Relaxed surfaces of Ga4TiO8 (C2/m)

Miller indices refer to the conventional cell with roughly a = 12.4 Å, b = 3.0 Å, c = 9.6 Å, beta = 125.2°. A slab's termination, or an adsorbate's site, needn't be the most stable one. Unless it was free, the lattice is the bulk crystal's, which may come from another functional.

A (20-1) slab (8 Ga, 16 O and 2 Ti atoms), relaxed in r2SCAN:
26
Lattice="3.023 0 0 1.5115 7.882 0 0 0 27.1927" pbc="T T F"
O 3.023 3.469 7.301
Ga 1.512 3.304 8.173
O 1.512 1.724 9.305
O 1.512 4.7 9.556
O 1.512 7.207 9.622
Ga 3.023 6.028 9.748
Ti 3.023 1.174 10.379
O 3.023 2.915 11.231
Ga 1.512 4.047 11.494
O 1.512 0.56 11.568
O 3.023 5.52 11.63
Ga 3.023 7.04 12.742
O 1.512 3.869 13.433
O 1.512 6.993 13.76
Ga 3.023 3.821 14.451
O 3.023 2.419 15.625
O 3.023 5.342 15.562
Ga 1.512 6.815 15.699
O 1.512 0.064 15.962
Ti 1.512 1.805 16.814
Ga 3.023 4.833 17.445
O 1.512 3.655 17.571
O 1.512 6.162 17.637
O 3.023 1.255 17.888
Ga 1.512 7.557 19.02
O 3.023 7.392 19.891
